Relaxed structures from a DFT study of Be on Ga's site at the Ga core of the 90° Shockley partial in GaAs (F-43m)

They can include metastable forms and reference structures, such as a clean host or a free molecule. Learned potentials proposed many of the starting structures, and made any amorphous part.

The defect in the dipole's cell (As288BeGa287, charge -1), relaxed in r2SCAN:
576
Lattice="19.6274 -19.6999 0.0151 21.968 19.6999 -0.0305 0 0 16.0337" pbc="T T T"
As 20.447 -16.824 0.045
Ga 22.73 -15.991 0.038
As 15.68 -13.534 0.028
As 22.626 -13.534 0.021
Ga 17.998 -12.711 0.025
Ga 24.903 -12.671 0.007
As 10.979 -10.256 0.03
As 17.966 -10.249 0.014
Ga 13.311 -9.421 0.008
Ga 20.284 -9.433 0.007
As 20.319 -6.974 -0.001
Ga 8.609 -6.112 0.026
Ga 15.698 -6.142 0.001
As 36.233 -3.784 -0.009
As 8.534 -3.644 0.033
Ga 3.825 -2.872 0.042
As 38.254 -0.434 0.001
Be 14.508 0.68 -0.002
As 35.454 2.819 0.022
As 7.627 2.889 0.003
Ga 30.605 3.601 0.041
Ga 37.761 3.704 0.015
As 30.604 6.094 0.013
As 23.582 6.164 -0.013
Ga 32.941 6.95 0.005
Ga 18.991 6.982 -0.015
Ga 25.918 6.973 -0.008
As 19.014 9.432 -0.006
As 25.952 9.437 -0.003
Ga 14.434 10.217 0.004
Ga 21.317 10.258 -0.006
Ga 28.28 10.26 0.008
As 14.407 12.65 0.037
As 21.284 12.711 0.002
As 28.258 12.731 0.002
Ga 16.692 13.479 -0.013
Ga 23.588 13.536 0.001
As 23.489 15.991 0.007
Ga 18.858 16.801 0
As 3.507 -0.417 0.131
Ga 1.172 0.421 0.088
Ga 8.013 0.426 0.098
Ga 31.887 -3.012 0.151
As 32.45 -0.623 0.624
As 34.697 -0.607 1.785
Ga 11.078 0.665 1.768
As 12.237 -3.59 1.884
Ga 14.656 -2.787 1.948
As 28.757 -0.469 1.884
As 15.004 -0.338 1.889
Ga 24.317 0.424 1.914
As 10.919 3.051 1.949
Ga 8.694 7.029 1.95
As 16.986 -16.821 2.044
Ga 19.286 -15.988 2.044
As 19.168 -13.534 2.028
As 26.044 -13.498 1.999
Ga 14.467 -12.753 2.031
Ga 21.471 -12.714 2.022
As 14.462 -10.266 2.02
As 21.436 -10.259 2.009
As 28.304 -10.246 1.982
Ga 30.618 -9.503 1.986
Ga 9.815 -9.402 2.037
Ga 16.795 -9.437 2.02
Ga 23.736 -9.429 2.004
As 30.606 -7.081 1.985
As 16.835 -6.966 2.016
As 23.765 -6.978 1.994
As 9.824 -6.907 2.029
Ga 19.172 -6.153 2.004
Ga 26.07 -6.166 1.984
Ga 12.172 -6.076 1.96
As 19.296 -3.692 2.001
As 26.161 -3.713 1.97
Ga 35.106 -3.022 2.009
Ga 21.634 -2.859 1.982
Ga 28.47 -2.926 1.972
As 21.956 -0.411 1.967
Ga 17.381 0.414 1.974
Ga 39.279 0.422 2.026
As 4.248 2.873 2.028
As 17.688 2.867 1.975
As 24.634 2.87 1.968
Ga 34.154 3.557 2.014
Ga 20.004 3.7 1.981
Ga 27.017 3.655 1.976
Ga 6.492 3.766 1.99
Ga 13.255 3.757 1.958
As 27.089 6.13 1.989
As 34.099 6.065 2.004
As 13.265 6.189 1.977
As 20.118 6.156 1.991
Ga 29.439 6.935 2.024
Ga 15.566 6.977 1.991
Ga 22.434 6.984 1.992
As 15.575 9.412 2.005
As 22.471 9.442 2
As 29.461 9.425 2.011
Ga 17.865 10.245 2.001
Ga 24.789 10.267 2.002
As 17.825 12.692 2.009
As 24.767 12.729 2.008
Ga 20.113 13.524 2.004
Ga 27.086 13.565 2.012
As 20.005 15.976 2.008
Ga 22.286 16.813 2.006
As 21.977 19.271 2.023
Ga 32.894 -6.302 2.083
As 5.041 -3.671 2.05
Ga 7.36 -2.793 2.077
Ga 4.694 0.43 2.107
As 31.703 2.761 2.097
As 32.857 -3.881 2.177
As 7.095 -0.329 2.233
Ga 31.027 0.368 2.324
As 11.755 -0.417 3.823
Ga 11.146 -2.831 3.943
As 25.341 -0.425 3.949
Ga 27.657 0.379 3.885
As 20.44 -16.828 4.047
Ga 22.726 -15.996 4.046
As 15.67 -13.55 4.032
As 22.614 -13.545 4.027
Ga 17.99 -12.724 4.029
Ga 24.901 -12.717 4.019
As 10.979 -10.27 4.035
As 17.965 -10.262 4.019
As 24.859 -10.273 4.007
Ga 27.153 -9.47 3.992
Ga 13.302 -9.4 4.018
Ga 20.282 -9.443 4.012
As 20.319 -6.985 4.002
As 27.151 -7.041 3.989
As 13.321 -6.907 3.997
Ga 29.463 -6.33 3.988
Ga 22.632 -6.155 3.995
Ga 15.67 -6.1 4.008
Ga 8.667 -6.031 4.043
As 29.452 -3.92 3.962
As 22.748 -3.7 3.982
As 15.757 -3.623 4
Ga 3.789 -2.878 4.04
Ga 25.063 -2.875 3.97
Ga 18.143 -2.847 3.995
As 3.461 -0.421 4.045
As 18.45 -0.399 4.013
As 38.075 -0.432 3.965
Ga 1.129 0.415 4.037
Ga 14.07 0.449 3.997
Ga 20.822 0.423 3.979
Ga 35.675 0.393 3.981
As 28.149 2.814 4.002
As 35.409 2.847 4.013
As 14.29 2.896 3.979
As 21.138 2.871 3.98
As 7.564 3.003 4.024
Ga 16.598 3.7 3.987
Ga 23.482 3.696 3.976
Ga 37.744 3.686 4.005
Ga 9.817 3.866 4.011
As 16.679 6.15 3.999
As 23.592 6.159 3.989
As 9.835 6.276 3.959
Ga 32.94 6.932 4.016
Ga 12.145 7.008 3.985
Ga 18.981 6.976 3.996
Ga 25.929 6.975 3.992
As 12.134 9.433 3.988
As 19.006 9.427 4.005
As 25.968 9.447 4
Ga 14.441 10.2 4.018
Ga 21.308 10.256 4.004
Ga 28.3 10.285 4.011
As 21.269 12.71 4.01
As 28.303 12.771 4.011
Ga 16.678 13.504 4.02
Ga 23.572 13.532 4.007
As 23.461 15.986 4.01
Ga 18.836 16.816 4.005
As 36.211 -3.748 4.054
As 8.679 -3.52 4.055
Ga 30.572 3.608 4.095
As 30.592 6.095 4.053
As 14.418 12.622 4.053
Ga 31.673 -3.048 4.167
Ga 8.082 0.622 4.347
As 31.143 -0.644 4.587
Ga 10.288 0.623 5.451
As 28.868 -0.641 5.737
As 10.942 2.947 5.941
As 16.951 -16.831 6.048
Ga 19.259 -16.006 6.046
As 19.153 -13.547 6.037
As 26.037 -13.5 6.038
Ga 14.501 -12.715 6.038
Ga 21.457 -12.727 6.032
As 21.422 -10.271 6.02
As 14.481 -10.242 6.019
As 28.299 -10.246 6.001
Ga 30.609 -9.486 6.009
Ga 9.817 -9.412 6.042
Ga 16.807 -9.423 6.018
Ga 23.722 -9.445 6.009
As 30.595 -7.064 6.013
As 16.843 -6.957 6
As 23.744 -6.997 6.001
As 9.826 -6.916 6.044
Ga 19.178 -6.151 6.002
Ga 26.048 -6.201 5.994
Ga 12.17 -6.071 6.023
As 26.107 -3.757 5.981
As 5 -3.708 6.035
As 19.302 -3.694 5.986
As 12.224 -3.58 6.028
Ga 28.411 -3.039 5.951
Ga 21.64 -2.862 5.986
Ga 35.037 -2.899 6.045
Ga 7.299 -2.82 6.044
Ga 14.635 -2.783 6.04
As 21.952 -0.414 5.975
As 34.717 -0.448 6.026
Ga 17.314 0.424 6.042
Ga 24.285 0.429 5.967
Ga 39.218 0.407 6.002
As 4.226 2.875 6.041
As 17.695 2.868 5.997
As 24.615 2.875 5.987
Ga 13.229 3.745 5.992
Ga 20.015 3.692 5.988
Ga 26.983 3.682 5.983
As 27.078 6.147 6.003
As 34.15 6.14 6.022
As 13.258 6.183 5.987
As 20.121 6.151 5.997
Ga 8.693 7.027 5.982
Ga 15.56 6.977 6.008
Ga 22.437 6.975 5.995
Ga 29.426 6.957 6.04
As 15.573 9.414 6.025
As 22.468 9.433 6.003
As 29.456 9.438 6.023
Ga 17.864 10.25 6.01
Ga 24.785 10.25 6.005
As 17.823 12.697 6.022
As 24.751 12.71 6.008
Ga 20.108 13.541 6.011
Ga 27.066 13.536 6.009
As 19.998 15.995 6.015
Ga 22.281 16.826 6.013
As 21.968 19.285 6.007
Ga 32.889 -6.28 6.06
As 32.835 -3.864 6.118
As 6.753 -0.407 6.128
Ga 4.473 0.413 6.086
As 31.886 2.836 6.097
Ga 34.227 3.67 6.055
Ga 6.481 3.762 6.05
As 14.917 -0.328 6.153
Ga 32.386 0.424 6.351
As 10.18 -0.396 7.71
Ga 10.812 -2.789 7.937
As 25.484 -0.424 7.911
Ga 27.893 0.393 7.86
As 15.673 -13.544 8.047
As 22.612 -13.545 8.038
Ga 17.989 -12.717 8.043
Ga 24.89 -12.685 8.029
As 17.961 -10.252 8.028
As 24.86 -10.247 8.018
Ga 13.311 -9.427 8.028
Ga 20.28 -9.436 8.023
Ga 27.158 -9.444 8.003
As 20.315 -6.977 8.012
As 27.163 -7.014 8.003
As 13.352 -6.949 8.004
Ga 22.632 -6.151 8.007
Ga 29.466 -6.249 8.014
Ga 8.593 -6.128 8.047
Ga 15.698 -6.14 8.012
As 29.48 -3.825 7.989
As 15.824 -3.681 7.997
As 22.752 -3.692 7.995
As 36.188 -3.732 8.045
Ga 18.186 -2.868 7.999
Ga 25.075 -2.864 7.988
As 18.529 -0.423 7.982
As 38.17 -0.428 8.034
Ga 20.852 0.423 7.975
As 28.187 2.84 7.963
As 35.43 2.806 8.043
As 7.628 2.882 8.022
As 21.143 2.872 7.995
As 14.366 3.009 8.006
Ga 23.479 3.703 7.994
Ga 37.733 3.689 8.035
Ga 9.864 3.791 7.957
Ga 16.649 3.764 8.003
As 30.602 6.093 8.039
As 9.838 6.221 7.97
As 16.713 6.196 8.01
As 23.584 6.159 8.004
Ga 32.944 6.936 8.035
Ga 12.136 7.001 7.989
Ga 19.008 7.005 8.003
Ga 25.919 6.967 8.011
As 12.133 9.425 7.992
As 19.022 9.45 8.011
As 25.948 9.43 8.014
Ga 14.429 10.232 8.027
Ga 28.275 10.249 8.03
Ga 21.321 10.27 8.007
As 21.28 12.722 8.011
As 28.246 12.716 8.021
Ga 16.665 13.527 8.018
Ga 23.582 13.542 8.013
As 23.476 15.996 8.012
Ga 18.824 16.818 8.02
As 20.425 -16.831 8.054
Ga 22.708 -16 8.052
As 10.981 -10.266 8.05
As 8.503 -3.669 8.054
Ga 31.742 -3 8.117
Ga 3.81 -2.871 8.052
As 3.464 -0.419 8.126
Ga 35.803 0.328 8.106
Ga 1.12 0.411 8.067
Ga 7.894 0.402 8.117
Ga 30.598 3.601 8.076
As 14.394 12.665 8.063
Ga 13.88 0.63 8.26
As 32.225 -0.687 8.443
Ga 11.654 0.625 9.344
As 12.242 -3.567 9.885
As 28.741 -0.482 9.946
Ga 24.331 0.42 9.929
As 10.975 2.945 9.929
As 19.165 -13.537 10.045
As 26.044 -13.504 10.016
Ga 21.466 -12.717 10.039
As 14.464 -10.269 10.039
As 21.431 -10.261 10.027
As 28.304 -10.243 10
Ga 30.618 -9.491 10.01
Ga 16.795 -9.436 10.036
Ga 23.73 -9.431 10.023
As 30.61 -7.071 10.006
As 16.836 -6.966 10.03
As 23.755 -6.981 10.014
As 9.83 -6.904 10.043
Ga 19.173 -6.155 10.019
Ga 26.059 -6.171 10.006
Ga 12.176 -6.055 9.972
As 19.302 -3.695 10.013
As 26.146 -3.72 9.999
Ga 21.641 -2.858 10
Ga 28.454 -2.936 9.993
Ga 14.685 -2.808 9.984
As 15.217 -0.397 10.033
As 21.973 -0.411 9.973
Ga 17.505 0.418 10.011
Ga 39.301 0.413 10.029
As 4.235 2.87 10.039
As 17.722 2.874 10.002
As 24.639 2.869 9.988
Ga 20.026 3.706 10.003
Ga 27.02 3.655 9.996
Ga 6.484 3.755 9.997
Ga 13.216 3.838 9.979
As 34.105 6.049 10.033
As 27.092 6.13 10.008
As 20.13 6.161 10.006
As 13.275 6.251 10.008
Ga 8.696 7.031 9.965
Ga 15.579 7.004 10.013
Ga 22.441 6.989 10.008
As 15.582 9.436 10.025
As 22.473 9.447 10.013
As 29.464 9.423 10.033
Ga 17.87 10.265 10.014
Ga 24.79 10.269 10.017
As 17.827 12.709 10.016
As 24.762 12.73 10.02
Ga 20.115 13.536 10.016
Ga 27.079 13.563 10.028
As 20.007 15.983 10.013
Ga 22.287 16.816 10.016
As 21.998 19.274 10.034
As 16.976 -16.829 10.06
Ga 19.272 -15.994 10.058
Ga 14.465 -12.757 10.053
Ga 9.818 -9.4 10.055
Ga 32.885 -6.226 10.096
As 32.854 -3.804 10.142
As 5.028 -3.675 10.061
Ga 7.345 -2.8 10.101
Ga 35.092 -2.83 10.058
As 34.641 -0.443 10.093
Ga 4.653 0.424 10.117
As 31.724 2.729 10.106
Ga 34.179 3.53 10.061
Ga 29.444 6.93 10.051
As 7.035 -0.346 10.26
Ga 31.055 0.322 10.278
As 11.795 -0.356 11.669
Ga 11.194 -2.746 11.946
Ga 27.64 0.387 11.913
Ga 35.96 0.379 11.924
Ga 9.849 3.833 11.941
As 22.617 -13.544 12.044
Ga 18 -12.713 12.047
Ga 24.904 -12.716 12.031
As 17.97 -10.254 12.037
As 24.863 -10.27 12.024
Ga 27.156 -9.464 12.008
Ga 13.301 -9.394 12.032
Ga 20.286 -9.437 12.031
As 20.32 -6.98 12.022
As 27.157 -7.035 12.008
As 13.323 -6.9 12.009
Ga 29.468 -6.316 12.004
Ga 15.678 -6.112 12.032
Ga 22.633 -6.15 12.016
As 29.47 -3.907 11.982
As 22.749 -3.696 12.007
As 36.24 -3.738 12.029
As 15.779 -3.645 12.03
Ga 18.163 -2.855 12.014
Ga 25.066 -2.874 12
As 18.55 -0.415 12.036
As 25.331 -0.423 11.982
Ga 14.099 0.414 12.031
Ga 20.885 0.425 12.006
As 28.154 2.814 12.022
As 14.298 2.881 11.956
As 21.153 2.877 12.004
As 7.579 2.996 12.024
Ga 16.593 3.696 12
Ga 23.491 3.704 11.996
Ga 37.756 3.701 12.031
As 16.686 6.149 12.011
As 23.597 6.166 12.007
As 9.845 6.256 11.958
Ga 32.945 6.932 12.032
Ga 12.143 7.025 12.014
Ga 18.985 6.976 12.008
Ga 25.932 6.983 12.008
As 12.135 9.449 12.015
As 19.011 9.427 12.013
As 25.972 9.455 12.016
Ga 14.439 10.229 12.032
Ga 21.312 10.258 12.017
Ga 28.304 10.295 12.027
As 21.274 12.711 12.02
As 28.31 12.782 12.025
Ga 16.69 13.522 12.027
Ga 23.576 13.534 12.023
As 23.466 15.988 12.023
Ga 18.874 16.817 12.03
As 20.44 -16.827 12.063
Ga 22.726 -15.997 12.06
As 15.688 -13.538 12.052
As 10.981 -10.268 12.053
Ga 8.676 -6.011 12.054
As 8.709 -3.499 12.06
Ga 3.794 -2.879 12.057
As 3.486 -0.42 12.087
As 38.287 -0.429 12.068
Ga 1.156 0.418 12.058
As 35.459 2.828 12.058
Ga 30.595 3.57 12.104
As 30.603 6.073 12.075
As 14.42 12.655 12.056
Ga 31.698 -3.033 12.162
Ga 8.077 0.609 12.337
As 31.224 -0.631 12.643
Ga 10.348 0.677 13.314
As 28.906 -0.607 13.746
As 34.891 -0.453 13.95
As 10.946 2.976 13.924
Ga 14.507 -12.707 14.05
Ga 21.469 -12.717 14.049
As 21.431 -10.261 14.038
As 14.483 -10.235 14.034
As 28.31 -10.244 14.012
Ga 30.616 -9.469 14.033
Ga 16.811 -9.424 14.038
Ga 23.731 -9.434 14.025
As 16.847 -6.962 14.025
As 23.756 -6.986 14.02
As 30.611 -7.042 14.031
Ga 19.18 -6.151 14.025
Ga 26.062 -6.187 14.012
Ga 12.177 -6.05 14.033
As 19.306 -3.695 14.014
As 26.139 -3.743 14.006
As 12.243 -3.556 14.035
Ga 28.445 -2.999 13.964
Ga 21.642 -2.861 14.011
Ga 35.105 -2.915 14.025
Ga 7.326 -2.826 14.048
As 21.96 -0.413 14.019
Ga 17.385 0.412 14.022
Ga 24.279 0.438 13.996
Ga 39.376 0.429 14.05
As 17.693 2.865 14.011
As 24.619 2.882 14.008
Ga 13.25 3.71 13.975
Ga 20.011 3.696 14.006
Ga 26.986 3.692 13.996
Ga 6.496 3.765 14.046
As 34.157 6.149 14.041
As 13.266 6.157 14
As 20.122 6.153 14.012
As 27.08 6.156 14.019
Ga 8.704 7.023 13.978
Ga 15.557 6.976 14.012
Ga 22.438 6.979 14.011
Ga 29.43 6.958 14.048
As 15.574 9.414 14.031
As 22.47 9.437 14.02
As 29.46 9.442 14.037
Ga 17.869 10.237 14.019
Ga 24.788 10.256 14.022
As 17.84 12.68 14.02
As 24.757 12.717 14.025
Ga 20.124 13.528 14.031
Ga 27.073 13.545 14.024
As 20.027 15.978 14.034
Ga 22.307 16.82 14.039
As 16.981 -16.824 14.073
Ga 19.28 -15.993 14.071
As 19.167 -13.535 14.056
As 26.046 -13.496 14.05
Ga 9.819 -9.399 14.054
As 9.833 -6.902 14.054
Ga 32.909 -6.262 14.076
As 32.882 -3.834 14.122
As 5.015 -3.698 14.052
Ga 14.664 -2.78 14.062
Ga 4.522 0.421 14.127
As 31.931 2.804 14.127
As 4.24 2.879 14.056
Ga 34.262 3.681 14.054
As 22.073 19.284 14.064
As 6.825 -0.405 14.174
As 15.006 -0.335 14.151
Ga 32.627 0.414 14.351
As 10.428 -0.335 15.718
As 25.476 -0.418 15.931
Ga 27.876 0.406 15.85
Ga 9.845 3.81 15.928
As 24.879 -10.229 16.032
Ga 27.181 -9.423 16.015
As 27.203 -6.98 16.017
As 13.35 -6.944 16.017
Ga 29.511 -6.192 16.027
Ga 22.636 -6.149 16.025
As 15.826 -3.684 16.024
As 22.756 -3.691 16.016
As 29.568 -3.739 16.009
Ga 18.184 -2.864 16.021
Ga 25.078 -2.859 16
Ga 10.859 -2.783 15.973
As 18.512 -0.419 16.019
Ga 20.837 0.426 16.009
Ga 35.942 0.373 15.954
As 28.188 2.847 15.974
As 14.31 2.856 15.997
As 21.135 2.874 16.013
Ga 16.587 3.728 16.007
Ga 23.474 3.708 16.01
As 9.84 6.232 15.981
As 16.689 6.167 16.017
Ga 12.146 6.985 15.995
As 12.138 9.412 16.007
